Relaxed structures from a DFT study of In on Al's site at the threading screw (c-type) dislocation in AlN (P63mc)

They can include metastable forms and reference structures, such as a clean host or a free molecule. Learned potentials proposed many of the starting structures, and made any amorphous part.

The defect in the dipole's cell (Al335InN336, charge -1, net moment 1 μB), relaxed in r2SCAN:
672
Lattice="17.0646 -18.8737 2.4891 20.2065 18.8737 -2.4891 0 0 9.9566" pbc="T T T"
N 26.643 11.687 -1.412
N 17.38 11.668 -1.325
N 15.855 14.319 -1.317
N 20.46 11.691 -1.198
N 23.552 11.694 -1.229
N 18.909 14.405 -1.082
Al 14.232 9.887 -1.025
N 22.006 14.403 -1.035
Al 26.669 9.883 -0.871
Al 15.804 7.222 -0.826
Al 25.118 7.189 -0.752
Al 17.354 9.883 -0.763
Al 15.797 12.542 -0.817
N 20.449 17.108 -0.769
Al 20.454 9.887 -0.651
Al 23.561 9.887 -0.688
Al 25.116 12.579 -0.667
Al 17.353 4.504 -0.561
Al 18.905 7.189 -0.65
Al 22.013 7.187 -0.626
Al 18.896 12.585 -0.613
Al 22.005 12.584 -0.564
Al 20.461 4.494 -0.475
Al 23.58 4.486 -0.537
Al 17.329 15.269 -0.486
Al 20.446 15.277 -0.369
N 34.381 1.823 -0.217
N 4.912 4.505 -0.099
Al 1.797 0.885 0.109
Al 4.894 0.883 0.103
N 31.223 1.874 0.106
N 7.978 4.61 0.101
Al 14.121 -0.919 0.198
Al 26.556 -0.943 0.232
Al 35.956 0.883 0.167
N 9.334 2.071 0.178
N 32.85 4.539 0.235
Al 7.938 0.927 0.259
Al 32.789 0.902 0.317
N 9.596 7.199 0.401
Al 15.77 -3.576 0.494
Al 25.077 -3.603 0.496
Al 6.451 3.595 0.489
N 11.151 9.879 0.537
N 11.067 -4.495 0.606
N 29.768 -4.536 0.648
N 11.159 4.499 0.589
Al 29.653 -1.51 0.695
Al 11.065 1.501 0.675
N 29.718 4.519 0.683
Al 12.667 -3.522 0.827
Al 7.977 6.346 0.81
N 12.71 7.199 0.758
Al 26.595 -6.362 0.875
Al 28.063 -3.805 0.9
Al 31.328 3.562 0.933
Al 9.447 3.77 0.886
N 28.188 7.2 0.879
N 14.26 9.894 0.876
N 12.875 1.96 1.039
N 26.632 9.882 1.029
N 7.978 -4.482 1.064
N 31.46 -1.948 1.103
N 26.615 4.499 1.101
N 14.284 4.552 1.095
N 15.82 7.209 1.075
N 25.082 7.192 1.145
N 17.364 9.898 1.136
N 15.809 12.598 1.076
Al 11.132 -6.279 1.185
N 9.56 -1.736 1.232
N 28.175 1.77 1.187
Al 11.119 6.302 1.166
N 20.452 9.895 1.25
N 23.542 9.897 1.212
N 25.09 12.598 1.235
Al 9.573 -8.985 1.325
Al 29.735 -6.309 1.264
N 17.35 4.473 1.339
Al 29.781 6.29 1.287
N 18.905 7.181 1.251
N 21.997 7.183 1.276
Al 12.674 8.997 1.314
N 18.906 12.609 1.285
N 21.998 12.603 1.335
N 4.9 -4.474 1.357
N 20.447 4.471 1.427
N 23.545 4.474 1.367
N 17.342 15.319 1.404
Al 9.564 -3.617 1.52
N 6.427 -1.774 1.539
N 25.077 1.772 1.538
Al 28.206 3.622 1.539
Al 28.221 8.985 1.469
Al 14.221 11.693 1.468
N 20.446 15.304 1.529
Al 8.015 -6.298 1.558
Al 31.325 -3.676 1.609
N 15.773 1.749 1.575
Al 12.707 3.681 1.558
Al 14.239 6.344 1.573
Al 26.663 6.298 1.63
Al 15.788 9.008 1.62
N 3.348 -1.769 1.685
N 34.394 -1.751 1.679
N 18.884 1.768 1.661
N 21.991 1.768 1.662
Al 25.105 8.983 1.718
Al 26.651 11.653 1.671
Al 15.729 14.414 1.738
Al 17.338 6.297 1.81
Al 18.894 8.989 1.8
Al 22.001 8.988 1.834
Al 17.335 11.694 1.752
Al 23.552 11.683 1.849
Al 6.465 -3.609 1.926
Al 15.777 3.607 1.911
Al 25.116 3.602 1.938
Al 20.449 6.29 1.907
Al 23.558 6.29 1.852
Al 20.443 11.688 1.878
N 17.302 -0.929 1.986
N 20.418 -0.925 1.968
N 23.506 -0.935 1.986
N 1.794 0.925 2.01
N 4.899 0.93 2.009
Al 18.87 14.39 1.994
Al 21.994 14.379 2.042
Al 3.353 -3.6 2.09
N 14.097 -0.974 2.118
N 26.506 -0.945 2.089
Al 29.426 0.844 2.082
N 7.945 0.942 2.124
N 35.945 0.932 2.063
Al 18.89 3.6 2.067
Al 22.003 3.597 2.075
Al 7.877 -0.884 2.235
Al 10.665 -0.711 2.211
Al 14.142 0.948 2.185
Al 26.568 0.886 2.202
N 32.752 0.969 2.227
N 18.867 -14.374 2.346
N 18.87 -3.61 2.253
N 21.98 -3.617 2.263
Al 32.752 -0.96 2.337
Al 17.322 0.911 2.33
Al 23.543 0.906 2.329
Al 20.432 17.072 2.3
N 15.749 -14.366 2.446
N 20.427 -6.297 2.434
N 15.753 -3.615 2.389
N 25.085 -3.632 2.403
Al 1.791 -0.909 2.397
Al 4.888 -0.911 2.35
N 29.439 -0.895 2.373
Al 35.941 -0.91 2.413
Al 20.439 0.909 2.355
N 10.975 1.004 2.438
N 6.471 3.62 2.395
N 17.317 -11.683 2.525
N 20.425 -11.68 2.491
N 18.874 -8.988 2.523
N 17.319 -6.295 2.493
N 23.539 -6.311 2.525
N 23.52 -11.652 2.607
N 15.77 -8.993 2.639
N 21.978 -8.983 2.552
N 14.209 -11.66 2.706
N 25.095 -9.006 2.73
N 14.21 -6.332 2.695
N 12.638 -3.676 2.732
N 28.158 -3.712 2.75
Al 15.744 -1.765 2.726
Al 18.869 -1.78 2.657
Al 21.97 -1.784 2.665
Al 3.346 1.781 2.69
N 9.552 3.697 2.746
N 8.023 6.324 2.709
N 26.637 -6.341 2.775
Al 25.029 -1.792 2.772
Al 6.43 1.785 2.785
Al 34.381 1.762 2.828
N 31.305 3.71 2.83
Al 17.315 -15.294 2.896
Al 20.417 -15.296 2.868
N 12.645 -8.982 2.894
Al 20.427 -4.479 2.905
Al 18.874 -12.597 3.044
N 11.082 -11.664 3.006
Al 17.329 -4.476 2.965
Al 23.525 -4.49 2.982
Al 28.02 -1.852 2.955
Al 4.903 4.484 2.977
Al 14.212 -15.292 3.072
Al 21.967 -12.589 3.086
Al 20.425 -9.888 3.111
Al 18.881 -7.183 3.071
Al 21.973 -7.18 3.093
N 11.085 -6.295 3.086
Al 9.491 1.852 3.053
N 11.16 6.277 3.067
Al 15.774 -12.592 3.15
Al 17.333 -9.896 3.152
Al 23.511 -9.875 3.223
N 9.534 -8.981 3.223
Al 15.792 -7.199 3.198
N 29.765 -6.301 3.163
Al 14.243 -4.532 3.179
Al 7.974 4.522 3.232
N 29.738 6.31 3.187
N 12.711 8.972 3.214
Al 14.233 -9.881 3.336
Al 25.065 -7.205 3.269
Al 26.598 -4.53 3.259
Al 12.726 -1.953 3.317
Al 32.901 4.549 3.283
Al 12.677 -12.569 3.397
N 9.422 -3.721 3.389
Al 31.396 1.98 3.415
N 28.078 3.725 3.421
N 28.192 8.996 3.369
N 14.267 11.678 3.366
Al 26.631 -9.882 3.471
Al 12.68 -7.195 3.484
N 7.956 -6.325 3.459
N 31.286 -3.587 3.471
N 12.674 3.526 3.455
N 14.253 6.273 3.467
N 26.611 6.331 3.532
Al 9.566 7.192 3.472
N 15.811 8.978 3.518
Al 11.124 -9.888 3.632
Al 28.18 -7.196 3.575
N 25.082 8.996 3.619
Al 11.126 9.891 3.617
N 17.371 11.68 3.647
N 26.635 11.674 3.572
N 15.844 14.391 3.632
Al 11.101 -4.508 3.672
Al 29.709 -4.499 3.733
Al 11.076 4.498 3.687
Al 29.752 4.506 3.749
N 17.352 6.269 3.709
N 18.908 8.975 3.699
N 21.999 8.983 3.736
N 23.549 11.699 3.75
Al 9.566 -7.204 3.844
N 6.426 -3.575 3.836
N 10.961 -1.37 3.804
N 29.649 1.403 3.757
N 15.791 3.564 3.802
N 25.077 3.572 3.849
N 20.448 6.271 3.807
N 23.538 6.276 3.755
Al 12.666 7.193 3.847
N 20.458 11.691 3.78
Al 28.218 7.202 3.949
N 18.915 14.399 3.896
N 22.011 14.404 3.943
N 3.336 -3.572 3.989
N 18.891 3.572 3.966
N 21.988 3.57 3.975
Al 14.228 9.891 3.954
N 7.9 -0.867 4.081
N 14.134 0.868 4.1
N 26.572 0.858 4.061
Al 14.204 4.49 4.149
Al 26.662 9.877 4.111
Al 15.794 12.583 4.13
Al 7.965 -4.593 4.18
Al 9.285 -2.053 4.213
N 4.877 -0.877 4.249
N 17.316 0.878 4.223
N 23.529 0.871 4.23
Al 27.98 2.031 4.211
Al 26.621 4.579 4.22
Al 15.78 7.194 4.151
Al 25.095 7.213 4.229
Al 17.342 9.885 4.209
N 20.483 17.108 4.202
N 1.79 -0.878 4.295
N 35.949 -0.87 4.302
N 32.809 -0.786 4.251
N 20.433 0.879 4.254
Al 12.473 1.771 4.259
Al 18.89 7.187 4.326
Al 20.448 9.887 4.327
Al 23.553 9.895 4.291
Al 25.116 12.582 4.311
Al 4.896 -4.502 4.435
In 30.63 -1.47 4.402
Al 17.321 4.494 4.414
Al 23.55 4.495 4.445
Al 22 7.191 4.354
Al 18.896 12.582 4.364
Al 22.004 12.586 4.414
Al 20.442 4.494 4.503
Al 17.352 15.278 4.482
N 15.81 -1.821 4.621
N 18.897 -1.81 4.556
N 22.01 -1.813 4.566
N 3.375 1.809 4.59
Al 15.717 1.805 4.596
Al 20.456 15.277 4.604
Al 6.427 -1.809 4.676
N 25.146 -1.817 4.675
Al 34.331 -1.784 4.708
N 6.513 1.807 4.686
Al 18.873 1.806 4.731
Al 21.993 1.803 4.742
Al 25.095 1.795 4.659
N 34.44 1.841 4.726
N 17.312 -15.261 4.796
N 20.424 -15.263 4.769
N 20.443 -4.499 4.806
N 28.296 -1.913 4.831
Al 3.34 -1.807 4.768
N 18.876 -12.578 4.944
N 17.334 -4.504 4.864
N 23.564 -4.507 4.885
N 9.694 1.854 4.91
N 4.935 4.496 4.879
N 14.196 -15.255 4.967
N 21.984 -12.573 4.987
N 20.435 -9.885 5.012
N 18.885 -7.193 4.971
N 21.994 -7.19 4.994
Al 20.453 -0.884 5.047
N 15.763 -12.571 5.05
N 17.33 -9.893 5.052
N 23.54 -9.88 5.122
N 15.79 -7.221 5.097
N 14.269 -4.609 5.074
N 12.916 -2.07 5.149
Al 17.355 -0.88 5.058
Al 23.569 -0.884 5.076
Al 1.812 0.884 5.087
Al 4.929 0.88 5.092
Al 35.981 0.886 5.136
N 8.055 4.511 5.122
Al 17.301 -17.093 5.204
N 14.213 -9.868 5.234
N 25.106 -7.21 5.166
N 26.684 -4.532 5.153
Al 14.312 -0.924 5.225
Al 26.767 -0.924 5.162
Al 8.123 0.922 5.188
N 32.902 4.617 5.181
N 12.658 -12.523 5.288
Al 18.895 -3.576 5.333
Al 21.999 -3.581 5.34
Al 32.935 0.915 5.334
N 31.529 2.066 5.259
Al 18.87 -14.396 5.424
N 26.668 -9.892 5.37
N 12.651 -7.198 5.386
N 9.609 7.187 5.369
Al 15.768 -14.395 5.524
N 11.093 -9.878 5.532
N 28.237 -7.204 5.473
Al 20.437 -6.276 5.513
Al 15.796 -3.592 5.455
Al 25.106 -3.586 5.49
Al 6.474 3.578 5.483
N 11.155 9.871 5.516
Al 17.332 -11.696 5.603
Al 20.425 -11.689 5.569
Al 18.884 -8.985 5.6
Al 21.977 -8.977 5.633
Al 17.344 -6.283 5.567
Al 23.539 -6.282 5.607
N 11.09 -4.496 5.571
N 29.827 -4.482 5.648
N 11.179 4.497 5.58
Al 23.512 -11.673 5.695
Al 15.799 -8.997 5.72
N 9.539 -7.194 5.744
Al 11.187 -1.495 5.652
Al 29.826 1.349 5.723
N 29.729 4.519 5.652
N 12.707 7.186 5.744
Al 14.239 -11.666 5.781
Al 25.081 -8.991 5.809
Al 14.27 -6.343 5.789
Al 26.64 -6.3 5.848
Al 28.205 -3.547 5.837
Al 9.579 3.527 5.807
Al 8.017 6.291 5.78
N 28.186 7.214 5.85
Al 12.802 -3.766 5.861
N 14.263 9.876 5.853
Al 12.68 -8.989 5.972
N 9.377 -1.956 6.025
N 28.03 1.925 6.032
Al 31.422 3.753 5.965
N 14.272 4.485 6.031
N 15.814 7.185 6.047
N 26.643 9.904 6.011
N 15.851 12.534 6.031
Al 11.125 -11.675 6.091
N 7.966 -4.547 6.084
N 26.619 4.541 6.123
N 25.082 7.208 6.129
N 17.373 9.871 6.108
Al 11.13 -6.297 6.15
Al 29.745 -6.267 6.245
N 12.69 1.74 6.197
Al 11.116 6.282 6.156
N 18.908 7.174 6.227
N 20.458 9.89 6.228
N 23.546 9.904 6.191
N 25.103 12.609 6.21
Al 9.574 -8.989 6.3
N 4.901 -4.468 6.335
N 17.351 4.474 6.317
N 23.55 4.469 6.346
Al 29.777 6.306 6.252
N 22.001 7.182 6.255
Al 12.676 8.985 6.292
N 18.919 12.595 6.266
N 22.008 12.603 6.314
N 20.453 4.469 6.405
Al 28.227 8.997 6.448
Al 14.24 11.67 6.436
N 17.382 15.3 6.391
Al 9.544 -3.676 6.544
N 15.822 1.776 6.5
Al 12.685 3.621 6.488
Al 14.234 6.3 6.527
N 20.47 15.303 6.504
Al 8.01 -6.338 6.56
Al 31.356 -3.582 6.614
N 34.499 -1.763 6.608
N 6.479 -1.745 6.572
N 31.492 -1.727 6.599
N 25.12 1.738 6.559
N 18.903 1.769 6.633
N 22.01 1.763 6.644
Al 28.206 3.651 6.578
Al 26.663 6.329 6.628
Al 15.79 8.988 6.592
Al 26.675 11.687 6.649
N 3.371 -1.765 6.669
Al 25.111 8.999 6.7
Al 17.361 11.653 6.73
Al 15.846 14.277 6.749
Al 17.341 6.294 6.787
Al 23.563 6.289 6.831
Al 18.903 8.977 6.778
Al 22.008 8.987 6.813
Al 23.565 11.69 6.827
Al 6.473 -3.604 6.905
N 20.454 -0.926 6.947
Al 15.784 3.611 6.888
Al 25.127 3.592 6.916
Al 20.454 6.287 6.885
Al 20.457 11.682 6.858
N 17.351 -0.928 6.963
N 23.575 -0.938 6.97
N 1.821 0.927 6.988
N 4.942 0.932 6.987
N 35.985 0.937 7.043
Al 18.897 3.6 7.042
Al 18.907 14.376 6.974
Al 22.015 14.379 7.02
N 17.324 -17.059 7.103
Al 3.36 -3.598 7.071
N 26.789 -1.004 7.079
N 14.307 -0.938 7.089
N 8.149 0.977 7.109
Al 22.011 3.594 7.056
N 18.889 -3.611 7.233
N 22.001 -3.618 7.239
Al 8.111 -0.945 7.177
Al 11.574 0.728 7.176
Al 14.367 0.889 7.198
Al 26.745 0.916 7.167
N 32.917 0.963 7.217
N 18.88 -14.375 7.325
Al 4.93 -0.908 7.332
Al 33.042 -0.876 7.333
Al 30.297 -0.557 7.307
Al 17.361 0.913 7.304
Al 20.458 0.909 7.334
Al 23.575 0.903 7.317
Al 20.475 17.067 7.287
N 15.768 -14.357 7.424
N 20.437 -6.299 7.413
N 15.778 -3.617 7.361
N 25.118 -3.633 7.383
N 11.282 -0.989 7.407
Al 1.82 -0.908 7.375
Al 36.008 -0.907 7.386
N 6.491 3.616 7.378
N 17.326 -11.679 7.503
N 20.436 -11.685 7.47
N 18.881 -8.989 7.501
N 21.989 -8.99 7.532
N 17.33 -6.298 7.468
N 23.55 -6.308 7.506
N 23.545 -11.682 7.591
N 15.778 -8.984 7.619
Al 18.901 -1.78 7.638
Al 22.009 -1.785 7.639
N 14.226 -11.636 7.68
N 25.102 -9.011 7.705
N 14.226 -6.318 7.689
N 26.658 -6.349 7.736
N 12.697 -3.69 7.721
N 28.235 -3.691 7.742
Al 15.818 -1.782 7.747
Al 25.141 -1.78 7.706
N 29.826 1.15 7.676
Al 3.373 1.782 7.665
Al 6.502 1.767 7.72
N 9.608 3.678 7.712
N 8.034 6.331 7.672
Al 20.432 -15.297 7.846
Al 34.445 1.797 7.84
N 31.347 3.736 7.834
Al 17.326 -15.293 7.873
N 12.649 -8.972 7.872
Al 17.344 -4.481 7.94
Al 20.442 -4.479 7.883
Al 14.227 -15.274 8.035
Al 18.881 -12.597 8.022
N 11.09 -11.652 7.993
Al 18.888 -7.184 8.049
Al 23.545 -4.483 7.965
Al 12.757 -1.844 8.022
Al 4.915 4.476 7.958
Al 15.783 -12.584 8.126
Al 21.979 -12.598 8.067
Al 17.339 -9.893 8.131
Al 20.431 -9.891 8.09
Al 21.983 -7.184 8.071
N 11.089 -6.27 8.052
N 29.78 -6.321 8.143
N 11.163 6.296 8.058
Al 23.524 -9.892 8.198
N 9.539 -8.962 8.202
Al 15.803 -7.194 8.185
Al 25.078 -7.208 8.238
Al 14.273 -4.516 8.206
Al 26.632 -4.54 8.195
Al 31.385 1.91 8.193
Al 8.002 4.534 8.161
N 29.741 6.304 8.153
N 12.713 8.979 8.192
Al 14.241 -9.865 8.316
Al 28.183 -1.955 8.307
Al 9.517 1.956 8.3
Al 32.927 4.546 8.302
N 28.195 8.99 8.348
N 14.269 11.667 8.338
Al 12.707 -12.525 8.381
Al 26.634 -9.895 8.446
N 9.575 -3.519 8.442
N 12.826 3.724 8.358
N 14.293 6.327 8.428
Al 12.684 -7.184 8.457
N 7.996 -6.267 8.455
N 31.437 -3.763 8.485
N 28.214 3.556 8.474
N 26.647 6.284 8.522
Al 9.566 7.192 8.455
N 15.824 8.991 8.493
Al 11.126 -9.874 8.612
Al 28.187 -7.204 8.553
Al 11.146 4.509 8.646
N 25.095 8.984 8.598
Al 11.121 9.877 8.595
Al 11.174 -4.491 8.669
Al 29.771 -4.534 8.717
Al 29.806 4.514 8.747
N 17.366 6.277 8.69
N 23.552 6.268 8.73
N 18.917 8.973 8.68
N 22.005 8.98 8.714
Al 9.584 -7.184 8.834
N 6.458 -3.56 8.796
N 29.886 -1.317 8.843
N 11.284 1.378 8.778
N 15.823 3.577 8.798
N 25.106 3.557 8.808
N 20.46 6.27 8.786
Al 12.682 7.204 8.813
N 18.912 3.572 8.942
Al 28.23 7.194 8.937
N 3.359 -3.571 8.969
N 14.346 0.871 9.045
N 22.008 3.569 8.955
Al 8.046 -4.485 9.138
N 8.117 -0.864 9.093
N 26.748 0.841 9.073
Al 14.284 4.595 9.147
Al 31.574 -2.032 9.213
N 4.936 -0.875 9.225
N 32.993 -0.844 9.185
N 17.371 0.879 9.204
N 20.46 0.879 9.233
N 23.575 0.871 9.21
Al 28.46 1.746 9.165
Al 12.962 2.056 9.183
Al 26.691 4.487 9.173
Al 9.776 -1.767 9.255
N 1.822 -0.878 9.274
N 36.006 -0.874 9.287
Al 4.929 -4.491 9.411
N 18.866 -1.808 9.538
N 21.974 -1.817 9.536
Al 6.534 -1.801 9.592
N 15.731 -1.805 9.649
N 25.051 -1.841 9.596
N 3.35 1.811 9.564
N 6.438 1.824 9.616
Al 15.821 1.811 9.636
Al 25.188 1.79 9.59
N 20.437 -15.262 9.745
Al 3.381 -1.806 9.74
Al 34.449 -1.805 9.741
Al 18.91 1.808 9.717
Al 22.026 1.802 9.717
N 17.325 -15.256 9.774
N 17.308 -4.495 9.843
N 20.426 -4.499 9.784
N 14.217 -15.238 9.939
N 18.878 -12.575 9.922
N 23.534 -4.517 9.864
N 12.549 -1.851 9.88
N 15.768 -12.562 10.027
N 21.987 -12.58 9.967
N 17.323 -9.882 10.031
N 20.43 -9.886 9.99
N 18.872 -7.189 9.95
N 21.981 -7.195 9.97
Al 17.315 -0.878 10.047
Al 20.429 -0.884 10.024
Al 23.523 -0.89 10.038
N 23.532 -9.89 10.095
N 15.765 -7.19 10.082
N 25.077 -7.245 10.137
N 26.588 -4.645 10.086
N 14.189 -4.509 10.097
N 27.927 -2.121 10.138
Al 17.329 -17.088 10.184
N 14.211 -9.861 10.214
N 12.67 -12.525 10.279
N 26.662 -9.898 10.348
Al 18.876 -3.575 10.31
Al 21.979 -3.581 10.319
Al 18.88 -14.393 10.402
N 12.637 -7.187 10.355
Al 15.782 -14.382 10.5
Al 20.427 -11.69 10.547
N 11.092 -9.873 10.51
N 28.217 -7.224 10.456
Al 17.331 -6.274 10.55
Al 20.428 -6.276 10.491
Al 17.333 -11.687 10.582
Al 18.88 -8.981 10.579
Al 21.972 -8.98 10.608
Al 23.525 -6.291 10.579
Al 23.515 -11.679 10.664
Al 15.789 -8.979 10.699
N 9.541 -7.185 10.731
Al 14.245 -11.66 10.766
Al 25.067 -9.01 10.786
Al 14.229 -6.288 10.76
Al 12.677 -8.978 10.95
Al 11.127 -11.673 11.064
N 17.304 -17.06 12.085
